Relaxed structures from a DFT study of As on O's site in ZnO (P63mc)

They can include metastable forms, forms that only their symmetry keeps from distorting, and reference structures, such as a clean host or a free molecule. Many lattices were held, and may come from another functional. Learned potentials proposed many of the starting structures, and made any amorphous part.

A supercell with the defect (1 As, 69 O and 70 Zn atoms, charge +1, net moment 2 μB), relaxed in HSE06:
140
Lattice="0 11.2078 -5.2115 8.0885 -8.4059 -5.2115 -8.0885 -8.4059 -5.2115" pbc="T T T"
O 0 -9.328 -13.657
O 0.004 -3.739 -13.693
Zn 0 -7.469 -13.001
Zn -1.599 -4.667 -13.029
Zn 1.614 -4.671 -13.04
Zn -3.219 -1.892 -13.013
Zn 0.007 -1.885 -13.044
Zn 3.231 -1.882 -13.018
O -1.618 -4.671 -11.053
O 1.618 -4.667 -11.059
O 0.005 -1.879 -11.071
O -4.839 0.918 -11.051
O 4.861 0.947 -11.066
O -0.004 -13.043 -11.03
O -1.616 -10.264 -11.042
O 1.615 -10.272 -11.046
O -3.244 -7.466 -11.033
O -0.005 -7.48 -11.033
O 3.232 -7.471 -11.033
O -3.236 -1.887 -11.044
O 3.243 -1.869 -11.047
O -1.606 0.93 -11.019
O 1.621 0.937 -11.024
Zn 0.027 -14.954 -10.465
Zn -1.648 -12.12 -10.386
Zn 1.645 -12.129 -10.395
Zn 0.002 -9.339 -10.4
Zn -1.618 -6.534 -10.422
Zn 1.608 -6.529 -10.433
Zn -3.24 -3.754 -10.421
Zn 0.001 -3.74 -10.429
Zn 3.236 -3.74 -10.432
Zn -1.612 -0.96 -10.447
Zn 1.616 -0.951 -10.443
Zn -4.84 -0.944 -10.417
Zn 4.845 -0.922 -10.424
Zn -6.456 1.81 -10.37
Zn 6.482 1.827 -10.376
Zn -3.239 1.875 -10.441
Zn 0.006 1.871 -10.404
Zn 3.248 1.883 -10.439
O 1.582 -6.52 -8.453
O -0.008 -3.727 -8.455
O 3.232 -3.736 -8.454
O 6.386 -3.596 -8.46
O -1.622 -0.969 -8.47
O 1.612 -0.953 -8.466
O 4.808 -0.873 -8.452
O -3.255 1.89 -8.466
O 3.242 1.899 -8.465
O -1.647 4.697 -8.485
O 1.65 4.698 -8.484
O -1.613 -12.144 -8.424
O 1.623 -12.14 -8.43
O -3.207 -9.354 -8.433
O 0.008 -9.341 -8.424
O 3.228 -9.344 -8.436
O -4.802 -6.564 -8.432
O -1.596 -6.529 -8.446
O 4.782 -6.54 -8.446
O -3.257 -3.752 -8.444
O -6.452 -3.668 -8.45
O -4.827 -0.909 -8.442
O -6.472 1.853 -8.408
O -0.004 1.878 -8.384
O 6.475 1.863 -8.419
O -4.848 4.665 -8.418
O 4.86 4.655 -8.424
Zn 0.002 3.824 -7.951
Zn -1.676 0.894 -7.93
Zn 1.667 0.905 -7.907
Zn -4.779 -10.359 -7.811
Zn -1.595 -10.282 -7.79
Zn 1.612 -10.28 -7.794
Zn 4.806 -10.345 -7.824
Zn -3.175 -7.485 -7.822
Zn -0.006 -7.474 -7.806
Zn 3.146 -7.476 -7.828
Zn -4.87 -4.69 -7.814
Zn -1.62 -4.66 -7.833
Zn 1.608 -4.652 -7.833
Zn 4.849 -4.659 -7.822
Zn -3.238 -1.89 -7.822
Zn 0 -1.871 -7.819
Zn 3.233 -1.874 -7.826
Zn -6.441 -1.788 -7.807
Zn 6.42 -1.742 -7.801
Zn -4.843 0.948 -7.795
Zn 4.837 0.974 -7.793
Zn -3.225 3.742 -7.81
Zn 3.228 3.749 -7.804
Zn -1.619 6.551 -7.826
Zn 1.624 6.556 -7.825
Zn 6.098 -7.691 -7.66
O -0.006 3.841 -5.965
O 3.247 -7.462 -5.858
O -1.612 -4.653 -5.856
O 1.618 -4.651 -5.857
O -1.667 0.908 -5.931
O 1.628 0.925 -5.903
O -1.625 6.567 -5.851
O -3.224 -7.47 -5.85
O 0.009 -7.474 -5.82
O 6.445 -7.489 -5.785
O -4.861 -4.678 -5.84
O 4.864 -4.67 -5.847
O -3.244 -1.87 -5.842
O 0.003 -1.852 -5.839
O 3.245 -1.862 -5.849
Zn -0.031 1.924 -5.784
O -3.221 3.733 -5.832
O 3.215 3.727 -5.826
O 1.623 6.556 -5.846
O 0.006 9.346 -5.84
O -6.411 -7.517 -5.739
Zn -4.811 -6.527 -5.17
Zn -1.619 -6.517 -5.246
Zn 1.633 -6.514 -5.245
Zn 4.827 -6.51 -5.168
Zn -3.236 -3.741 -5.233
Zn 0.002 -3.726 -5.218
Zn 3.237 -3.73 -5.229
Zn -4.853 -0.933 -5.207
Zn -1.622 -0.939 -5.237
Zn 1.626 -0.935 -5.213
Zn 4.85 -0.928 -5.199
Zn -3.235 1.87 -5.22
Zn 3.222 1.863 -5.197
Zn -1.623 4.7 -5.226
Zn 1.612 4.691 -5.228
Zn 0 7.472 -5.218
O -3.251 -3.766 -3.256
O 3.267 -3.786 -3.255
As 0.007 1.881 -3.314
O 0 -3.736 -3.241
O 1.691 -1.058 -3.241
O -1.65 -0.993 -3.246
Zn 0.016 -1.872 -2.605
Zn 1.864 0.717 -2.464
Zn -0.057 4.163 -2.509

A supercell with the defect (1 As, 69 O and 70 Zn atoms, charge +1), relaxed in HSE06:
140
Lattice="0 11.2078 -5.2115 8.0885 -8.4059 -5.2115 -8.0885 -8.4059 -5.2115" pbc="T T T"
O 0.017 -3.719 -13.721
O 0.017 -9.346 -13.642
Zn 1.646 -4.662 -13.091
Zn 0.03 -7.469 -13.036
Zn -1.585 -4.664 -13.047
Zn -3.23 -1.879 -13.031
Zn 0.001 -1.858 -13.031
Zn 3.251 -1.779 -12.945
O -0.045 -12.9 -11.065
O -3.245 -7.467 -11.054
O -0.012 -7.466 -11.057
O 3.201 -7.476 -11.06
O -1.62 -4.699 -11.068
O 1.613 -4.681 -11.1
O -3.209 -1.951 -11.058
O 0.006 -1.885 -11.053
O -4.734 0.781 -11.093
O 1.618 -10.26 -11.031
O -1.634 -10.209 -11.037
O 3.242 -1.839 -10.977
O -1.605 0.926 -11.041
O 1.63 0.939 -10.999
O 4.874 0.978 -11.007
Zn -0.111 -14.748 -10.48
Zn 0.002 -3.762 -10.457
Zn 3.231 -3.746 -10.473
Zn -1.627 -0.952 -10.465
Zn -6.361 1.652 -10.488
Zn -1.677 -12.061 -10.409
Zn 1.629 -12.119 -10.373
Zn 0.008 -9.329 -10.41
Zn -1.615 -6.547 -10.406
Zn 1.602 -6.529 -10.428
Zn -3.217 -3.787 -10.393
Zn -4.811 -1.04 -10.405
Zn 1.6 -0.938 -10.408
Zn 4.877 -0.902 -10.422
Zn -3.236 1.865 -10.419
Zn -0.004 1.871 -10.42
Zn 3.243 1.87 -10.371
Zn 6.533 1.898 -10.436
O -0.037 -3.786 -8.48
O 3.218 -3.758 -8.485
O -1.66 -0.979 -8.489
O -6.456 1.867 -8.521
O 6.504 1.876 -8.457
O 1.635 4.681 -8.47
O 4.878 4.661 -8.459
O -1.627 -12.128 -8.431
O 1.621 -12.12 -8.396
O -3.268 -9.315 -8.434
O -0.014 -9.335 -8.428
O 3.23 -9.337 -8.425
O -1.713 -6.566 -8.428
O 1.577 -6.545 -8.449
O 4.803 -6.546 -8.437
O -6.459 -3.774 -8.422
O -3.301 -3.82 -8.418
O 6.458 -3.715 -8.435
O -4.86 -0.966 -8.436
O 1.594 -0.958 -8.408
O 4.873 -0.925 -8.448
O -3.262 1.863 -8.447
O -0.025 1.863 -8.416
O -1.604 4.681 -8.422
O 3.218 1.856 -8.337
O -4.768 4.729 -8.238
Zn -0.055 -1.922 -7.887
Zn 3.267 -1.896 -7.897
Zn -1.668 0.882 -7.882
Zn 1.563 0.899 -7.852
Zn 4.915 0.925 -7.86
Zn 0.023 3.764 -7.856
Zn 3.249 3.789 -7.857
Zn -4.865 -10.304 -7.846
Zn -1.635 -10.26 -7.808
Zn 1.607 -10.248 -7.78
Zn 4.861 -10.221 -7.777
Zn -0.043 -7.466 -7.82
Zn 3.192 -7.473 -7.804
O -5.179 -6.724 -7.792
Zn -1.643 -4.695 -7.798
Zn 1.605 -4.672 -7.845
Zn 4.842 -4.669 -7.843
Zn -6.473 -1.891 -7.788
Zn -3.257 -1.919 -7.81
Zn 6.482 -1.859 -7.797
Zn -4.864 0.91 -7.82
Zn -3.167 3.694 -7.75
Zn -1.611 6.54 -7.788
Zn 1.627 6.542 -7.814
Zn -3.275 -7.506 -7.691
Zn -4.901 -4.682 -7.665
As -6.216 -7.337 -6.195
O 1.623 -4.659 -5.866
O 4.861 -4.67 -5.858
O -0.065 -1.909 -5.914
O 3.292 -1.902 -5.915
O -1.691 0.91 -5.91
O 0.002 3.807 -5.887
O 0.016 9.289 -5.851
O 0.048 -7.479 -5.843
O 3.239 -7.488 -5.82
O 6.46 -7.441 -5.849
O -1.605 -4.659 -5.827
O -3.231 -1.825 -5.842
O -3.212 3.713 -5.789
O 3.223 3.738 -5.842
O -1.618 6.545 -5.821
O 1.626 6.516 -5.836
O -3.095 -7.46 -5.744
O -4.766 -4.548 -5.718
O 1.553 0.904 -5.724
Zn 3.209 1.861 -5.651
Zn 1.614 -1.112 -5.423
Zn -0.168 1.96 -5.402
Zn -1.506 -6.507 -5.176
Zn 1.642 -6.518 -5.236
Zn 4.84 -6.527 -5.225
Zn 3.246 -3.756 -5.231
Zn 0.014 -3.747 -5.209
Zn -4.859 -0.928 -5.196
Zn -1.614 -0.92 -5.215
Zn 4.834 -0.922 -5.196
Zn -3.281 1.844 -5.197
Zn -1.626 4.693 -5.189
Zn 1.614 4.67 -5.179
Zn 0.008 7.435 -5.191
Zn -3.146 -3.64 -5.143
Zn -4.539 -6.357 -4.933
O 1.6 -1.118 -3.445
Zn 1.321 0.763 -3.397
O -0.167 1.949 -3.427
O 3.247 -3.768 -3.261
O 0.002 -3.766 -3.239
O -3.207 -3.688 -3.171
O -1.596 -0.916 -3.235
Zn -0.01 -1.905 -2.611
Zn -1.659 0.952 -2.607
Zn -0.02 3.74 -2.606
